Relaxed structures from a DFT study of B substituting for Si at the (103)[010] symmetric tilt grain boundary in C11b MoSi2

They can include metastable forms and reference structures, such as a clean host or a free molecule. Learned potentials proposed many of the starting structures, and made any amorphous part.

A slab (BMo60Si119), relaxed in r2SCAN with the first 15 atoms held:
180
Lattice="8.0044 6.1925 0 -8.0044 6.1925 0 0 0 35.27" pbc="T T F"
Si -2.403 2.334 18.648
Si 0.799 2.334 18.648
Mo -4.004 4.343 18.646
Mo -0.802 4.343 18.646
Mo 2.4 4.343 18.646
Mo 5.601 4.343 18.646
Si -5.604 6.364 18.648
Si -2.403 6.364 18.648
Si 0.799 6.364 18.648
Si 4 6.364 18.648
Si 7.202 6.364 18.648
Si -4.004 8.526 18.648
Si -0.802 8.526 18.648
Si 2.4 8.526 18.648
Mo 0.799 10.535 18.646
Si -2.4 3.868 6.497
Si 0.802 3.868 6.497
Si 4.004 3.868 6.497
Si -0.799 10.061 6.497
Si 2.403 10.061 6.497
Mo -0.796 1.836 6.613
Si -7.203 6.069 6.579
Si -4.002 6.069 6.579
Si -0.8 6.069 6.579
Si 2.402 6.069 6.579
Si 5.604 6.069 6.579
Mo -5.598 8.028 6.613
Mo -2.397 8.028 6.613
Mo 0.805 8.028 6.613
Mo 4.007 8.028 6.613
Si -2.399 2.272 8.514
Si 0.803 2.272 8.514
Mo -4.002 4.357 8.53
Mo -0.801 4.357 8.53
Mo 2.401 4.357 8.53
Mo 5.603 4.357 8.53
Si -5.602 6.414 8.541
Si -2.4 6.414 8.541
Si 0.802 6.414 8.541
Si 4.004 6.414 8.541
Si 7.205 6.414 8.541
Si -4 8.464 8.514
Si -0.798 8.464 8.514
Si 2.403 8.464 8.514
Mo 0.8 10.549 8.53
Si -5.602 4.769 10.541
Si -2.4 4.769 10.541
Si 0.801 4.769 10.541
Si 4.003 4.769 10.541
Si -0.8 10.961 10.541
Mo 0.801 0.632 10.582
Si -0.8 2.69 10.564
Si 2.402 2.69 10.564
Mo -4.002 6.825 10.582
Mo -0.8 6.825 10.582
Mo 2.402 6.825 10.582
Mo 5.604 6.825 10.582
Si -2.401 8.882 10.564
Si 0.801 8.882 10.564
Si 4.003 8.882 10.564
Si -0.8 1.048 12.57
Mo -2.401 3.105 12.588
Mo 0.801 3.105 12.588
Mo 4.003 3.105 12.588
Si -4.002 5.161 12.594
Si -0.8 5.161 12.594
Si 2.402 5.161 12.594
Si 5.604 5.161 12.594
Si -5.602 7.241 12.57
Si -2.401 7.241 12.57
Si 0.801 7.241 12.57
Si 4.003 7.241 12.57
Mo -0.8 9.297 12.588
Mo 2.402 9.297 12.588
Si 0.801 11.354 12.594
Si 0.801 1.443 14.616
Si -4.002 3.528 14.59
Si -0.8 3.528 14.59
Si 2.402 3.528 14.59
Mo -5.603 5.584 14.613
Mo -2.401 5.584 14.613
Mo 0.801 5.584 14.613
Mo 4.003 5.584 14.612
Mo 7.204 5.584 14.613
Si -4.002 7.635 14.616
Si -0.8 7.635 14.616
Si 2.402 7.635 14.616
Si 5.603 7.635 14.616
Si -2.401 9.72 14.59
Si 0.801 9.72 14.59
Mo -0.799 1.863 16.63
Mo 2.403 1.863 16.629
Si -2.401 3.919 16.627
Si 0.801 3.919 16.627
Si 4.002 3.919 16.627
Si -7.204 5.997 16.628
Si -4.002 5.997 16.628
Si -0.8 5.997 16.628
Si 2.401 5.997 16.628
Si 5.603 5.997 16.628
Mo -2.4 8.056 16.629
Mo 0.802 8.056 16.629
Mo 4.004 8.056 16.629
Si -0.8 10.112 16.627
Si 2.401 10.112 16.627
Mo -0.806 1.863 20.661
Mo 2.396 1.862 20.659
Si -2.405 3.92 20.67
Si 0.797 3.919 20.669
Si 3.999 3.92 20.669
Si -7.206 5.997 20.669
Si -4.005 5.997 20.67
Si -0.804 5.997 20.669
Si 2.398 5.998 20.668
Si 5.599 5.998 20.668
Mo -2.406 8.055 20.659
Mo 0.796 8.055 20.661
Mo 3.997 8.056 20.661
Si -0.804 10.112 20.669
Si 2.398 10.113 20.67
Si 0.796 1.442 22.682
Si -4.006 3.527 22.71
Si -0.805 3.526 22.706
Si 2.4 3.522 22.705
Mo -5.606 5.584 22.685
Mo -2.406 5.584 22.685
Mo 0.799 5.585 22.68
Mo 3.999 5.588 22.682
Mo 7.199 5.585 22.68
Si -4.006 7.635 22.681
Si -0.803 7.634 22.682
Si 2.4 7.637 22.683
Si 5.598 7.637 22.683
Si -2.407 9.715 22.705
Si 0.799 9.719 22.706
Si -0.811 1.06 24.726
Mo -2.407 3.113 24.696
Mo 0.796 3.111 24.688
Mo 3.999 3.108 24.678
Si -4.006 5.179 24.717
Si -0.8 5.169 24.706
Si 2.394 5.164 24.701
Si 5.604 5.164 24.701
Si -5.603 7.249 24.734
Si -2.408 7.249 24.734
Si 3.999 7.25 24.733
Si 0.805 7.253 24.726
Mo -0.802 9.304 24.688
Mo 2.4 9.305 24.696
Si 0.793 11.361 24.706
Mo 0.774 0.634 26.714
Si 4 4.764 26.716
Mo -0.78 6.826 26.713
Mo 5.591 6.834 26.75
Si 4 8.918 26.73
Si -0.795 2.689 26.754
Si 2.353 2.663 26.754
Si 0.809 4.733 26.763
Si -5.613 4.773 26.764
Si -2.397 4.773 26.764
Mo 2.406 6.834 26.752
Mo -4.006 6.884 26.761
Si -2.357 8.855 26.754
Si 0.789 8.883 26.754
Si -0.813 10.925 26.763
B -4.003 8.911 28.123
Mo 2.448 4.276 28.631
Mo -2.449 10.468 28.63
Si -2.437 2.38 28.697
Mo -0.794 4.309 28.666
Mo -4.003 4.375 28.658
Si 2.433 8.576 28.695
Mo 0.79 10.503 28.666
Si 0.842 2.296 28.77
Si 0.784 6.332 28.758
Si 7.211 6.332 28.758
Si -5.695 6.41 28.775
Si -2.315 6.41 28.776
Si 4.001 6.367 28.772
Si -0.843 8.487 28.771

A slab (BMo60Si119), relaxed in r2SCAN with the first 15 atoms held:
180
Lattice="8.0044 6.1925 0 -8.0044 6.1925 0 0 0 35.27" pbc="T T F"
Si -2.403 2.334 18.648
Si 0.799 2.334 18.648
Mo -4.004 4.343 18.646
Mo -0.802 4.343 18.646
Mo 2.4 4.343 18.646
Mo 5.601 4.343 18.646
Si -5.604 6.364 18.648
Si -2.403 6.364 18.648
Si 0.799 6.364 18.648
Si 4 6.364 18.648
Si 7.202 6.364 18.648
Si -4.004 8.526 18.648
Si -0.802 8.526 18.648
Si 2.4 8.526 18.648
Mo 0.799 10.535 18.646
Si -2.4 3.867 6.497
Si 0.802 3.867 6.497
Si 4.004 3.867 6.497
Si -0.799 10.059 6.497
Si 2.403 10.059 6.497
Mo -0.796 1.834 6.613
Si -7.203 6.068 6.579
Si -4.001 6.068 6.579
Si -0.8 6.068 6.579
Si 2.402 6.068 6.578
Si 5.604 6.068 6.579
Mo -5.598 8.027 6.613
Mo -2.396 8.027 6.613
Mo 0.805 8.027 6.613
Mo 4.007 8.027 6.613
Si -2.399 2.271 8.514
Si 0.803 2.271 8.514
Mo -4.002 4.355 8.53
Mo -0.801 4.355 8.53
Mo 2.401 4.355 8.53
Mo 5.603 4.355 8.53
Si -5.602 6.413 8.541
Si -2.4 6.413 8.541
Si 0.802 6.412 8.541
Si 4.004 6.413 8.541
Si 7.206 6.413 8.541
Si -4 8.463 8.514
Si -0.798 8.463 8.514
Si 2.404 8.463 8.514
Mo 0.8 10.548 8.53
Si -5.602 4.768 10.541
Si -2.4 4.768 10.541
Si 0.801 4.768 10.541
Si 4.003 4.768 10.541
Si -0.799 10.96 10.541
Mo 0.801 0.631 10.582
Si -0.8 2.689 10.564
Si 2.402 2.689 10.564
Mo -4.001 6.824 10.582
Mo -0.8 6.824 10.582
Mo 2.402 6.824 10.582
Mo 5.604 6.824 10.582
Si -2.4 8.881 10.564
Si 0.801 8.881 10.564
Si 4.003 8.881 10.564
Si -0.799 1.047 12.57
Mo -2.401 3.104 12.588
Mo 0.801 3.104 12.588
Mo 4.003 3.104 12.588
Si -4.002 5.16 12.594
Si -0.8 5.16 12.594
Si 2.402 5.16 12.594
Si 5.604 5.16 12.594
Si -5.602 7.24 12.57
Si -2.4 7.24 12.57
Si 0.801 7.24 12.57
Si 4.003 7.24 12.57
Mo -0.8 9.297 12.588
Mo 2.402 9.297 12.588
Si 0.801 11.353 12.594
Si 0.801 1.442 14.616
Si -4.002 3.527 14.59
Si -0.8 3.527 14.59
Si 2.402 3.527 14.59
Mo -5.603 5.584 14.613
Mo -2.401 5.584 14.612
Mo 0.801 5.584 14.613
Mo 4.003 5.584 14.612
Mo 7.204 5.584 14.613
Si -4.002 7.635 14.616
Si -0.8 7.635 14.616
Si 2.402 7.635 14.616
Si 5.604 7.635 14.616
Si -2.401 9.72 14.59
Si 0.801 9.72 14.59
Mo -0.799 1.863 16.629
Mo 2.403 1.863 16.63
Si -2.401 3.919 16.627
Si 0.8 3.919 16.627
Si 4.003 3.919 16.627
Si -7.204 5.997 16.628
Si -4.002 5.997 16.628
Si -0.8 5.997 16.628
Si 2.402 5.997 16.628
Si 5.603 5.997 16.628
Mo -2.4 8.055 16.629
Mo 0.802 8.055 16.63
Mo 4.004 8.056 16.629
Si -0.8 10.111 16.627
Si 2.401 10.112 16.627
Mo -0.805 1.863 20.659
Mo 2.398 1.863 20.661
Si -2.405 3.922 20.669
Si 0.799 3.919 20.671
Si 3.999 3.92 20.67
Si -7.206 5.997 20.668
Si -4.005 5.998 20.67
Si -0.804 5.998 20.67
Si 2.397 5.997 20.669
Si 5.6 5.997 20.668
Mo -2.406 8.056 20.661
Mo 0.794 8.055 20.661
Mo 3.997 8.055 20.659
Si -0.804 10.112 20.67
Si 2.396 10.112 20.671
Si 0.797 1.443 22.68
Si -4.004 3.527 22.703
Si -0.806 3.527 22.703
Si 2.406 3.522 22.708
Mo -5.607 5.585 22.681
Mo -2.405 5.584 22.68
Mo 0.797 5.585 22.681
Mo 4 5.585 22.68
Mo 7.199 5.584 22.679
Si -3.999 7.635 22.689
Si -0.81 7.635 22.689
Si 2.397 7.636 22.68
Si 5.6 7.638 22.68
Si -2.405 9.717 22.709
Si 0.789 9.715 22.708
Si -0.808 1.057 24.725
Mo -2.405 3.114 24.692
Mo 0.797 3.113 24.685
Mo 4.015 3.109 24.707
Si -4 5.176 24.703
Si -0.81 5.176 24.703
Si 2.405 5.166 24.703
Si 5.6 5.17 24.701
Si -5.602 7.25 24.725
Si 0.792 7.25 24.725
Si 4.003 7.249 24.726
Mo -0.821 9.302 24.707
Mo 2.398 9.305 24.685
Si 0.79 11.358 24.703
Si -2.405 7.278 24.764
B -2.403 8.805 26.629
Mo 0.791 0.636 26.717
Si -0.787 2.704 26.735
Si 2.379 2.689 26.721
Si 4.045 4.708 26.736
Si -5.614 4.753 26.748
Si 0.807 4.753 26.748
Mo 2.403 6.829 26.717
Mo 5.599 6.848 26.736
Mo -3.989 6.853 26.733
Mo -0.822 6.853 26.732
Si 0.816 8.882 26.721
Si 3.984 8.896 26.736
Si -0.848 10.901 26.736
Si -2.404 4.757 26.765
Si -3.816 8.62 28.483
Si -0.99 8.617 28.484
Mo 2.429 4.294 28.636
Mo 0.772 10.486 28.637
Si 0.835 2.327 28.726
Si -2.402 2.391 28.667
Mo -4.022 4.333 28.657
Mo -0.781 4.334 28.656
Mo 5.604 4.4 28.651
Si 3.96 6.376 28.744
Si 7.24 6.378 28.744
Si 2.362 8.52 28.726
Si -5.669 6.339 28.755
Si 0.858 6.34 28.758
Si -2.404 6.373 28.765
